Relaxed structures from a DFT study of the B20 CoSi(001) / 7 atomic planes of N-terminated rock-salt TiN(111) / B20 CoSi(001) junction

They can include metastable forms and reference structures, such as a clean host or a free molecule. Learned potentials proposed many of the starting structures, and made any amorphous part.

The stack (Co101N48Si101Ti36), relaxed in r2SCAN under constraints:
286
Lattice="6.1268 0 0 -3.0634 15.5127 0 0 0 44" pbc="T T F"
Co 4.593 0.258 6.5
Co 1.529 3.361 6.5
Co 4.593 6.463 6.5
Co 1.529 9.566 6.5
Co -1.534 12.669 6.5
Si 3.638 2.454 6.55
Si 0.574 5.556 6.55
Si 3.638 8.659 6.55
Si 0.574 11.761 6.55
Si -2.489 14.864 6.55
Co 2.17 0.901 7.418
Si -0.002 1.873 7.373
Co 5.233 4.003 7.418
Si 3.061 4.975 7.373
Co 2.17 7.106 7.418
Si -0.002 8.078 7.373
Co -0.894 10.209 7.418
Si 3.061 11.18 7.373
Co 2.17 13.311 7.418
Si -0.002 14.283 7.373
Co 3.066 3.1 8.7
Co 0.002 6.203 8.7
Co 3.066 9.305 8.7
Co 0.002 12.408 8.7
Co -3.061 15.511 8.7
Si 4.021 0.905 8.75
Si 0.958 4.007 8.75
Si 4.021 7.11 8.75
Si 0.958 10.213 8.75
Si -2.106 13.315 8.75
Si 1.534 1.486 9.572
Co 5.489 2.458 9.617
Si 4.597 4.589 9.572
Co 2.425 5.56 9.617
Si 1.534 7.691 9.572
Co -0.638 8.663 9.617
Si -1.53 10.794 9.572
Co 2.425 11.765 9.617
Si 1.534 13.896 9.572
Co -0.638 14.868 9.617
Co 4.582 0.236 10.917
Si 3.63 2.43 10.922
Co 1.514 3.354 10.884
Si 0.572 5.556 10.927
Co 4.597 6.478 10.888
Co 1.528 9.594 10.92
Co -1.547 12.665 10.936
Si 3.638 8.682 10.958
Si 0.571 11.772 10.988
Si -2.499 14.835 10.967
Si 3.068 4.978 11.74
Co 2.16 0.87 11.794
Si -0.007 1.857 11.767
Co 5.236 3.993 11.779
Co 2.181 7.118 11.795
Si 0.014 8.1 11.763
Si 3.056 11.187 11.792
Si -0.012 14.268 11.803
Co -0.896 10.232 11.854
Co 2.174 13.284 11.872
Co 3.087 3.102 12.998
Co 0.035 6.2 13.045
Si 0.968 3.987 13.105
Si 4.039 7.104 13.105
Co 3.074 9.364 13.12
Co 3.054 15.5 13.112
Si 4.001 0.931 13.159
Co -0.009 12.434 13.153
Si 0.964 10.294 13.253
Si -2.149 13.266 13.288
Si 1.567 1.464 13.946
Si 4.585 4.541 13.932
Co 5.474 2.455 13.988
Co 2.459 5.541 13.971
Si 1.568 7.665 13.968
Co -0.61 8.628 13.953
Si 1.505 13.883 14.048
Si -1.521 10.794 14.057
Co -0.681 14.863 14.087
Co 2.342 11.819 14.457
Co 4.565 0.306 15.245
Co 1.584 3.271 15.152
Co 4.635 6.43 15.181
Si 0.611 5.496 15.263
Si 3.654 8.587 15.31
Co 1.553 9.498 15.285
Si -2.568 14.923 15.368
Co -1.508 12.607 15.468
Si 0.577 11.762 16.025
Si 0.044 1.924 16.144
Si 3.725 2.32 16.102
Co 5.263 4.014 16.089
Si 3.043 4.758 16.14
Si 0.102 7.845 16.107
Co -0.829 9.939 16.109
Si -0.047 14.272 16.209
Co 2.317 6.979 16.275
Co 2.025 0.843 16.397
Si 3.238 10.875 16.494
Co 2.165 13.591 16.579
N -2.38 12.286 17.645
N 0.807 7.269 17.657
N 0.768 1.774 17.776
N 2.384 4.534 17.8
N 3.761 7.182 17.779
N 2.379 9.912 17.784
N 0.826 12.296 17.782
N -0.724 14.864 17.763
N 3.787 1.915 17.884
N -0.721 4.546 17.878
N -0.768 9.84 17.948
N 2.307 14.859 17.963
Ti 0.804 3.697 18.713
Ti -0.819 6.302 18.726
Ti 3.898 3.681 18.808
Ti 2.319 6.311 18.82
Ti 3.839 8.893 18.782
Ti 0.785 9 18.791
Ti 5.335 1.023 18.949
Ti -0.752 11.513 18.913
Ti -2.309 14.019 18.913
Ti 2.306 1.07 18.993
Ti 2.303 11.512 19.007
Ti 0.801 14.04 18.958
N 0.778 5.415 20.014
N 3.85 5.424 20.033
N -0.733 8.034 20.022
N 2.309 8.061 20.033
N 2.295 2.81 20.122
N 5.392 2.798 20.126
N 0.782 10.647 20.144
N 0.772 0.218 20.208
N 3.833 0.224 20.214
N 3.847 10.647 20.158
N -0.773 13.194 20.194
N 2.311 13.196 20.216
Ti 2.308 4.542 21.248
Ti -0.715 4.59 21.223
Ti 0.797 7.158 21.21
Ti 3.86 7.167 21.227
Ti 2.311 9.709 21.33
Ti -0.761 9.779 21.295
Ti 0.755 1.981 21.382
Ti 3.83 1.967 21.382
Ti 0.763 12.368 21.408
Ti -0.741 14.918 21.449
Ti 2.316 14.891 21.439
Ti -2.284 12.341 21.451
N -0.727 6.291 22.377
N 2.303 6.287 22.403
N 0.773 3.731 22.502
N 3.837 3.688 22.483
N 0.796 8.86 22.467
N 3.834 8.881 22.485
N 2.321 1.118 22.645
N 5.368 1.137 22.649
N -0.784 11.441 22.621
N 2.315 11.444 22.602
N -2.281 14.057 22.69
N 0.769 14.053 22.701
Ti -0.774 8.018 23.511
Ti 0.805 5.436 23.642
Ti 3.732 5.383 23.58
Ti 2.41 7.933 23.649
Ti 0.765 10.648 23.727
Ti 2.298 2.807 23.867
Ti 5.286 2.908 23.874
Ti 3.835 10.486 23.913
Ti -0.776 13.098 23.928
Ti 0.784 0.245 23.969
Ti 3.912 0.275 23.99
Ti 2.269 13.169 24.023
N 3.926 7.113 24.628
N -0.786 4.841 24.72
N 0.721 2.095 24.901
N 3.824 2.103 24.895
N 2.349 4.664 24.858
N 2.217 9.523 24.853
N -2.352 12.189 24.93
N 0.751 12.231 24.882
N -0.684 9.563 24.951
N 2.415 14.926 24.951
N 0.601 7.216 25.095
N -0.716 14.845 25.146
Co 0.594 3.906 25.653
Si -1 6.385 25.658
Si 0.782 8.909 25.794
Co 3.874 9.4 26.382
Si 2.93 4.816 26.634
Si 3.235 11.569 26.557
Co -2.195 15.19 26.605
Si 0.174 1.841 26.688
Co 4.14 2.679 26.717
Co 1.012 12.218 26.748
Si 0.008 14.319 26.736
Co 0.995 6.036 26.869
Si -0.622 10.71 27.54
Si 2.493 1.331 27.591
Si -0.588 4.394 27.58
Si 2.482 7.627 27.615
Si 2.436 13.787 27.567
Co 4.636 0.369 27.719
Co 4.516 6.413 27.71
Co 1.58 9.76 27.674
Co 1.603 3.389 27.791
Co -1.47 12.844 27.79
Si 0.326 6.668 28.921
Co -0.649 8.821 28.9
Si 3.432 9.736 28.91
Co 2.459 11.908 28.937
Co -0.63 15.011 28.933
Si 0.352 0.368 28.984
Co 5.531 2.551 28.958
Si 3.457 3.478 28.981
Co 2.445 5.669 28.975
Si 0.373 12.796 28.999
Si 3.981 0.966 29.824
Si 0.912 4.074 29.837
Si 3.968 7.196 29.797
Si 0.899 10.295 29.792
Si -2.158 13.392 29.842
Co 1.801 1.914 29.883
Co 4.852 5.034 29.877
Co 1.796 8.178 29.856
Co -1.271 11.25 29.872
Co 1.803 14.344 29.881
Co 0.891 5.974 31.119
Co 3.97 9.068 31.132
Si -0.045 1.939 31.205
Co 3.981 2.851 31.157
Si 3.005 5.052 31.192
Si -0.061 8.163 31.166
Si 3.008 11.249 31.187
Co 0.909 12.159 31.16
Si -0.047 14.353 31.197
Co -2.148 15.263 31.166
Si 2.448 1.368 32.025
Si -0.62 4.475 32.019
Si 2.437 7.574 32.002
Si -0.623 10.672 32.016
Si 2.442 13.774 32.024
Co 4.609 0.391 32.063
Co 1.548 3.496 32.062
Co 4.612 6.607 32.052
Co 1.545 9.701 32.052
Co -1.517 12.803 32.062
Co 5.513 2.59 33.346
Co 2.449 5.692 33.346
Co -0.614 8.795 33.346
Co 2.449 11.897 33.346
Co -0.614 15 33.346
Si 0.341 0.394 33.396
Si 3.404 3.497 33.396
Si 0.341 6.599 33.396
Si 3.404 9.702 33.396
Si 0.341 12.804 33.396
Si 3.981 0.976 34.218
Si 0.917 4.078 34.218
Si 3.981 7.181 34.218
Si 0.917 10.283 34.218
Si -2.146 13.386 34.218
Co 1.809 1.947 34.263
Co 4.872 5.05 34.263
Co 1.809 8.152 34.263
Co -1.255 11.255 34.263
Co 1.809 14.357 34.263
Co 3.976 2.85 35.546
Co 0.913 5.953 35.546
Co 3.976 9.055 35.546
Co 0.913 12.158 35.546
Co -2.151 15.26 35.546
Si -0.042 1.943 35.596
Si 3.021 5.046 35.596
Si -0.042 8.148 35.596
Si 3.021 11.251 35.596
Si -0.042 14.353 35.596
Si 2.445 1.362 36.418
Si -0.619 4.464 36.418
Si 2.445 7.567 36.418
Si -0.619 10.67 36.418
Si 2.445 13.772 36.418
Co 4.617 0.39 36.463
Co 1.553 3.493 36.463
Co 4.617 6.595 36.463
Co 1.553 9.698 36.463
Co -1.51 12.8 36.463

The stack (Co98N48Si98Ti36), relaxed in r2SCAN under constraints:
280
Lattice="6.1268 0 0 -3.0634 15.5127 0 0 0 44" pbc="T T F"
Co 4.593 0.258 6.5
Co 1.529 3.361 6.5
Co 4.593 6.463 6.5
Co 1.529 9.566 6.5
Co -1.534 12.669 6.5
Si 3.638 2.454 6.55
Si 0.574 5.556 6.55
Si 3.638 8.659 6.55
Si 0.574 11.761 6.55
Si -2.489 14.864 6.55
Co 2.17 0.901 7.418
Si -0.002 1.873 7.373
Co 5.233 4.003 7.418
Si 3.061 4.975 7.373
Co 2.17 7.106 7.418
Si -0.002 8.078 7.373
Co -0.894 10.209 7.418
Si 3.061 11.18 7.373
Co 2.17 13.311 7.418
Si -0.002 14.283 7.373
Co 3.066 3.1 8.7
Co 0.002 6.203 8.7
Co 3.066 9.305 8.7
Co 0.002 12.408 8.7
Co -3.061 15.511 8.7
Si 4.021 0.905 8.75
Si 0.958 4.007 8.75
Si 4.021 7.11 8.75
Si 0.958 10.213 8.75
Si -2.106 13.315 8.75
Si 1.534 1.486 9.572
Co 5.489 2.458 9.617
Si 4.597 4.589 9.572
Co 2.425 5.56 9.617
Si 1.534 7.691 9.572
Co -0.638 8.663 9.617
Si -1.53 10.794 9.572
Co 2.425 11.765 9.617
Si 1.534 13.896 9.572
Co -0.638 14.868 9.617
Co 4.583 0.234 10.911
Si 3.633 2.416 10.929
Co 1.516 3.346 10.883
Si 0.567 5.553 10.919
Co 4.591 6.477 10.88
Si 3.631 8.69 10.949
Co 1.525 9.601 10.915
Co -1.547 12.665 10.933
Si 0.572 11.787 10.998
Si -2.492 14.837 10.982
Si 3.064 4.975 11.732
Co 2.178 0.87 11.817
Si -0.002 1.854 11.779
Co 5.232 3.986 11.78
Co 2.171 7.119 11.784
Si 0.007 8.11 11.75
Co -0.903 10.246 11.846
Si 3.049 11.212 11.814
Si 0.005 14.267 11.803
Co 2.175 13.292 11.896
Co 3.088 3.104 12.994
Co 0.02 6.211 13.022
Co 0.014 0.02 13.099
Si 0.963 3.986 13.076
Si 4.027 7.115 13.079
Co 3.056 9.355 13.1
Si 4.02 0.905 13.234
Si 0.948 10.293 13.234
Co -0.015 12.455 13.172
Si -2.161 13.348 13.339
Si 4.572 4.55 13.92
Co 2.437 5.55 13.945
Co -0.623 8.639 13.929
Si 1.563 1.386 14.046
Co 5.453 2.461 14.017
Si 1.55 7.676 13.952
Si -1.548 10.813 14.018
Co -0.623 14.876 13.997
Si 1.566 13.958 14.134
Co 2.315 11.815 14.37
Co 1.605 3.297 15.09
Co 4.602 6.451 15.145
Si 0.584 5.518 15.226
Si 3.634 8.587 15.281
Co 1.525 9.504 15.289
Co 4.734 0.386 15.381
Co -1.556 12.584 15.443
Si 0.505 11.802 15.856
Si 3.608 2.315 15.99
Si 0.147 2.007 16.14
Co 5.246 4.061 16.073
Si 3.018 4.777 16.118
Si 0.06 7.845 16.083
Co -0.865 9.948 16.065
Si -0.222 14.461 16.102
Co 2.295 6.993 16.245
Si 3.185 10.88 16.39
Co 1.92 13.555 16.511
N -2.414 12.33 17.464
N 0.746 7.286 17.636
N 0.772 12.317 17.647
N 2.319 9.919 17.675
N -0.81 14.928 17.671
N 2.216 14.989 17.664
N 0.653 1.938 17.795
N 3.663 1.999 17.755
N -0.823 4.641 17.829
N 2.308 4.614 17.767
N 3.682 7.215 17.766
N -0.841 9.815 17.889
Ti 0.702 3.784 18.647
Ti -2.4 14.065 18.631
Ti 0.752 9.042 18.724
Ti -0.793 11.539 18.727
Ti 2.203 1.137 18.773
Ti 5.242 1.053 18.785
Ti 3.794 3.739 18.802
Ti -0.879 6.34 18.77
Ti 2.248 6.377 18.788
Ti 3.788 8.917 18.785
Ti 0.711 14.085 18.801
Ti 2.21 11.541 18.877
N 0.682 0.279 20.018
N 3.742 0.299 20.036
N 2.221 2.888 20.047
N 0.684 5.466 20.018
N 3.758 5.478 20.042
N -0.83 8.075 20.011
N 2.221 8.095 20.019
N 0.708 10.689 20.038
N -0.848 13.247 20.006
N 2.251 13.257 20.012
N 5.291 2.874 20.05
N 3.788 10.686 20.052
Ti 2.209 4.624 21.226
Ti 0.678 7.239 21.191
Ti -0.822 9.811 21.211
Ti 2.249 9.8 21.249
Ti -2.372 12.414 21.227
Ti 0.696 12.411 21.234
Ti 2.237 14.943 21.213
Ti -0.841 14.999 21.238
Ti 3.757 2.01 21.295
Ti 0.672 2.064 21.269
Ti -0.86 4.599 21.276
Ti 3.759 7.181 21.263
N -0.835 6.335 22.42
N 2.223 6.31 22.412
N 0.703 8.92 22.429
N 2.233 11.518 22.449
N -2.374 14.132 22.442
N 2.239 1.193 22.485
N 5.314 1.212 22.489
N 0.675 3.729 22.487
N 3.757 3.764 22.483
N 3.761 8.95 22.452
N -0.843 11.527 22.45
N 0.695 14.118 22.454
Ti 0.727 5.465 23.567
Ti 2.188 7.982 23.622
Ti 3.812 0.326 23.684
Ti 0.738 0.353 23.671
Ti 2.248 2.907 23.744
Ti -0.855 8.049 23.671
Ti 0.705 10.613 23.67
Ti -0.893 13.237 23.727
Ti 2.195 13.214 23.749
Ti 3.744 5.459 23.798
Ti 3.829 10.62 23.804
Ti 5.432 2.902 23.969
N 3.737 7.217 24.567
N -2.411 12.395 24.622
N -0.743 9.767 24.709
N 0.614 12.37 24.667
N 2.268 15.035 24.725
N 3.72 2.036 24.841
N 2.18 4.639 24.793
N 0.659 7.103 24.822
N 2.217 9.666 24.848
N -0.75 15.035 24.799
N -0.77 4.722 24.888
N 0.708 2.07 24.962
Co 2.091 1.153 25.96
Si -0.278 6.093 25.996
Co 0.608 9.844 26.19
Si -0.05 12.031 26.307
Co 3.82 6.882 26.379
Si 2.899 8.981 26.351
Co -2.243 12.832 26.425
Si 2.729 14.929 26.386
Si 2.374 5.049 26.513
Si -0.674 14.472 26.541
Si 4.041 2.297 26.567
Co 0.092 2.201 26.85
Co 4.606 4.387 26.941
Co 1.365 7.239 27.022
Si -0.84 8.393 27.168
Si 2.242 11.445 27.224
Co -1.715 10.494 27.289
Co 1.295 13.483 27.382
Co 2.372 3.264 28.041
Si 0.26 4.135 28.241
Si 3.015 0.955 28.284
Co 5.215 0.23 28.389
Co -0.77 6.417 28.353
Co 2.178 9.508 28.437
Si 3.159 7.306 28.486
Si 0.122 10.454 28.528
Co -0.832 12.651 28.523
Si 3.217 13.587 28.533
Si 0.721 1.705 29.04
Si 3.797 4.787 29.11
Co 4.643 2.647 29.169
Co 1.583 5.711 29.267
Si 0.717 7.867 29.257
Co -1.49 8.859 29.373
Si 3.74 11.015 29.356
Co 1.567 11.982 29.434
Si 0.656 14.149 29.352
Co -1.5 15.112 29.429
Si 2.817 2.665 30.541
Co 0.723 3.527 30.507
Co 3.732 0.51 30.608
Si -0.252 5.718 30.606
Co 3.762 6.624 30.58
Co 0.693 9.75 30.639
Si 2.762 15.117 30.645
Si 2.792 8.841 30.671
Si -0.279 11.97 30.704
Co -2.379 12.897 30.659
Si 5.297 2.086 31.398
Si 2.231 5.146 31.426
Co 1.343 1.153 31.508
Co 4.405 4.192 31.466
Co 1.332 7.28 31.512
Si -0.836 8.261 31.48
Co -1.743 10.405 31.537
Si 2.221 11.395 31.52
Co 1.33 13.545 31.542
Si -0.845 14.52 31.516
Co 5.293 0.201 32.801
Co 2.229 3.303 32.801
Co -0.834 6.406 32.801
Co 2.229 9.508 32.801
Co -0.834 12.611 32.801
Si 3.185 1.108 32.851
Si 0.121 4.21 32.851
Si 3.185 7.313 32.851
Si 0.121 10.415 32.851
Si 3.185 13.518 32.851
Si 0.698 1.689 33.674
Co 4.652 2.661 33.719
Si 3.761 4.792 33.674
Co 1.589 5.763 33.719
Si 0.698 7.894 33.674
Co -1.474 8.866 33.719
Si 3.761 10.997 33.674
Co 1.589 11.968 33.719
Si 0.698 14.099 33.674
Co -1.474 15.071 33.719
Co 3.756 0.461 35.001
Co 0.693 3.564 35.001
Co 3.756 6.666 35.001
Co 0.693 9.769 35.001
Co -2.37 12.872 35.001
Si 2.801 2.657 35.051
Si -0.262 5.759 35.051
Si 2.801 8.862 35.051
Si -0.262 11.964 35.051
Si 2.801 15.067 35.051
Co 1.333 1.104 35.919
Si 5.288 2.076 35.874
Co 4.397 4.206 35.919
Si 2.225 5.178 35.874
Co 1.333 7.309 35.919
Si -0.839 8.281 35.874
Co -1.73 10.411 35.919
Si 2.225 11.383 35.874
Co 1.333 13.514 35.919
Si -0.839 14.486 35.874

The stack (Co100N48Si100Ti36), relaxed in r2SCAN under constraints:
284
Lattice="6.1268 0 0 -3.0634 15.5127 0 0 0 44" pbc="T T F"
Co 4.593 0.258 6.5
Co 1.529 3.361 6.5
Co 4.593 6.463 6.5
Co 1.529 9.566 6.5
Co -1.534 12.669 6.5
Si 3.638 2.454 6.55
Si 0.574 5.556 6.55
Si 3.638 8.659 6.55
Si 0.574 11.761 6.55
Si -2.489 14.864 6.55
Co 2.17 0.901 7.418
Si -0.002 1.873 7.373
Co 5.233 4.003 7.418
Si 3.061 4.975 7.373
Co 2.17 7.106 7.418
Si -0.002 8.078 7.373
Co -0.894 10.209 7.418
Si 3.061 11.18 7.373
Co 2.17 13.311 7.418
Si -0.002 14.283 7.373
Co 3.066 3.1 8.7
Co 0.002 6.203 8.7
Co 3.066 9.305 8.7
Co 0.002 12.408 8.7
Co -3.061 15.511 8.7
Si 4.021 0.905 8.75
Si 0.958 4.007 8.75
Si 4.021 7.11 8.75
Si 0.958 10.213 8.75
Si -2.106 13.315 8.75
Si 1.534 1.486 9.572
Co 5.489 2.458 9.617
Si 4.597 4.589 9.572
Co 2.425 5.56 9.617
Si 1.534 7.691 9.572
Co -0.638 8.663 9.617
Si -1.53 10.794 9.572
Co 2.425 11.765 9.617
Si 1.534 13.896 9.572
Co -0.638 14.868 9.617
Co 4.587 0.294 10.922
Co 1.517 3.349 10.94
Co 4.576 6.43 10.899
Si 3.636 8.621 10.927
Co 1.536 9.561 10.873
Si 0.573 11.772 10.915
Co -1.532 12.69 10.885
Si 3.638 2.475 11.015
Si 0.567 5.508 10.963
Si -2.494 14.895 10.958
Si 0.011 8.06 11.738
Si 3.075 11.182 11.728
Si -0.016 1.893 11.811
Si 3.063 4.951 11.818
Co 2.175 7.062 11.812
Co -0.885 10.206 11.764
Co 2.178 13.331 11.797
Si 0.008 14.327 11.767
Co 2.159 0.929 11.866
Co 5.241 3.972 11.915
Co 0.007 6.22 13.041
Co 3.1 9.288 13.014
Si 0.984 10.183 13.039
Co 0.031 12.435 13.024
Co -0.007 0.056 13.123
Si -2.094 13.329 13.107
Co 3.046 3.152 13.19
Si 4.017 7.077 13.159
Si 4.008 0.989 13.265
Si 0.9 4.024 13.352
Co -0.628 8.676 13.941
Si -1.533 10.777 13.891
Co 2.472 11.729 13.929
Si 1.498 7.554 14.043
Si 1.571 13.875 13.982
Co -0.635 14.845 13.989
Si 1.516 1.468 14.052
Co 2.433 5.551 14.101
Si 4.584 4.61 14.225
Co 5.284 2.499 14.507
Co 1.557 9.473 15.078
Si 0.595 11.677 15.109
Co -1.285 6.611 15.223
Co -1.464 12.639 15.161
Co 4.562 0.176 15.311
Si 3.652 8.669 15.343
Si -2.498 14.801 15.343
Co 1.449 3.207 15.413
Si 3.508 2.537 16.012
Si 1.278 5.502 16.029
Co -0.952 10.208 16.075
Co 2.134 0.671 16.189
Si 0.131 8.185 16.246
Si 2.952 10.948 16.193
Co 2.4 13.133 16.154
Si 0.117 14.092 16.189
Si 0 1.553 16.51
Co -0.534 4.407 16.567
Si 3.727 6.613 17.036
Co 0.513 11.76 17.255
N 2.203 5.81 17.576
N 0.403 3.029 17.695
N 5.223 0.607 17.841
N 3.619 3.065 17.755
N 4.979 5.669 17.931
N -0.99 10.78 17.905
N 2.135 10.777 17.858
N 3.477 13.4 17.904
N 0.415 13.524 17.897
N 2.029 0.48 18.018
N 3.589 8.087 18.008
N 0.466 8.163 17.973
Ti 2.022 2.244 18.743
Ti 0.409 4.771 18.932
Ti 3.652 9.933 18.898
Ti -1.153 12.593 18.936
Ti 2.058 12.59 18.945
Ti -2.579 15.152 18.941
Ti 5.065 2.196 19.019
Ti 3.545 4.71 19.004
Ti 1.998 7.416 19.045
Ti 0.549 9.954 18.992
Ti 0.496 15.178 18.968
Ti -0.984 7.374 19.174
N 1.991 3.908 20.143
N 0.5 1.357 20.201
N 3.558 1.361 20.182
N 5.096 3.931 20.183
N 0.51 6.46 20.234
N 2.045 9.089 20.243
N 0.5 11.681 20.242
N 3.56 11.678 20.221
N -1.047 14.269 20.212
N 2.03 14.297 20.212
N 3.546 6.462 20.261
N -1.029 9.099 20.264
Ti 2.028 0.523 21.395
Ti 5.101 0.48 21.44
Ti 0.506 3.069 21.374
Ti 3.567 3.057 21.398
Ti 2.016 5.671 21.4
Ti 2.037 10.827 21.431
Ti -2.552 13.433 21.43
Ti 0.503 13.392 21.405
Ti -1.031 5.597 21.461
Ti 0.494 8.208 21.478
Ti 3.562 8.217 21.483
Ti -1.031 10.79 21.456
N 2.027 2.199 22.61
N 5.107 2.207 22.648
N 3.564 4.75 22.632
N 0.482 4.753 22.623
N 2.036 12.547 22.629
N -1.053 12.563 22.62
N -2.563 15.165 22.63
N 0.506 15.153 22.608
N 2.035 7.344 22.668
N -1.046 7.371 22.696
N 0.494 9.939 22.669
N 3.566 9.955 22.687
Ti 2.04 3.907 23.747
Ti 2.032 14.284 23.847
Ti 3.539 1.341 23.88
Ti 0.535 1.37 23.937
Ti 3.53 6.412 23.884
Ti 0.482 6.485 23.914
Ti 2.024 9.064 23.909
Ti 0.434 11.672 23.937
Ti 3.52 11.664 23.945
Ti -1.016 14.341 23.861
Ti 5.092 3.887 24.004
Ti -0.972 9.069 24.072
N 2.036 0.502 24.849
N -1.05 5.62 24.826
N 0.522 13.427 24.847
N -1.086 10.843 24.866
N 1.959 10.843 24.909
N 5.06 0.482 25.042
N 3.51 3.069 25.029
N 1.956 5.519 24.95
N 0.604 8.202 24.962
N -2.539 13.555 25.012
N 0.64 3.13 25.122
N 3.557 8.096 25.106
Co 2.186 1.786 26.223
Si 1.112 4.541 26.251
Co 1.976 8.36 26.476
Co 2.332 14.579 26.482
Si 4.408 1.094 26.609
Si 4.231 7.448 26.643
Si 1.331 10.58 26.583
Si 0.571 13.109 26.619
Co -0.936 5.349 26.662
Co -0.855 11.289 26.673
Si -1.834 13.395 26.654
Si 3.666 3.651 26.8
Co -0.308 2.746 27.409
Si 0.539 6.886 27.441
Si 0.686 0.629 27.459
Co 2.731 5.771 27.462
Si 3.597 9.971 27.497
Co -0.239 15.119 27.506
Co -0.352 8.981 27.584
Co 2.695 12.076 27.648
Co 3.603 1.917 28.609
Si 1.555 2.803 28.691
Co 0.571 4.917 28.682
Co 3.555 8.051 28.747
Si 4.544 5.83 28.815
Si 1.491 8.979 28.826
Co 0.563 11.157 28.813
Si -1.503 12.06 28.832
Co -2.469 14.255 28.754
Si 1.556 15.099 28.776
Si 5.134 3.345 29.538
Si 2.126 0.243 29.599
Co -0.078 1.209 29.637
Si 2.068 6.42 29.594
Co 2.952 4.297 29.696
Co -0.116 7.387 29.688
Si -0.999 9.542 29.662
Co 2.958 10.515 29.725
Si 2.043 12.66 29.672
Co -0.098 13.622 29.741
Co 2.095 2.11 30.916
Si 4.197 1.223 30.966
Si 1.113 4.293 30.983
Co -0.982 5.195 30.95
Si 4.172 7.396 31.005
Co 2.073 8.302 30.968
Si 1.109 10.506 31.025
Co -0.99 11.423 30.991
Si -1.945 13.622 31.015
Co 2.087 14.545 30.972
Si 0.558 0.636 31.811
Co -0.343 2.754 31.845
Si 3.614 3.719 31.817
Si 0.544 6.819 31.825
Si 3.606 9.931 31.846
Si 0.55 13.048 31.849
Co 2.713 5.851 31.868
Co -0.356 8.949 31.877
Co 2.715 12.07 31.882
Co -0.337 15.194 31.865
Co 3.618 1.847 33.156
Si 1.51 2.754 33.206
Co 0.555 4.95 33.156
Si 4.574 5.857 33.206
Co 3.618 8.052 33.156
Si 1.51 8.959 33.206
Co 0.555 11.155 33.156
Si -1.553 12.062 33.206
Co -2.509 14.257 33.156
Si 1.51 15.164 33.206
Si 2.086 0.233 34.028
Si 5.15 3.335 34.028
Si 2.086 6.438 34.028
Si -0.977 9.541 34.028
Si 2.086 12.643 34.028
Co -0.086 1.205 34.073
Co 2.978 4.307 34.073
Co -0.085 7.41 34.073
Co 2.978 10.512 34.073
Co -0.085 13.615 34.073
Si 4.19 1.201 35.406
Co 2.082 2.108 35.356
Si 1.127 4.303 35.406
Co -0.981 5.21 35.356
Si 4.19 7.406 35.406
Co 2.082 8.313 35.356
Si 1.127 10.508 35.406
Co -0.981 11.415 35.356
Si -1.937 13.611 35.406
Co 2.082 14.518 35.356
Si 0.55 0.619 36.228
Si 3.614 3.722 36.228
Si 0.55 6.824 36.228
Si 3.614 9.927 36.228
Si 0.55 13.029 36.228
Co -0.341 2.75 36.273
Co 2.722 5.853 36.273
Co -0.341 8.955 36.273
Co 2.722 12.058 36.273
Co -0.341 15.16 36.273
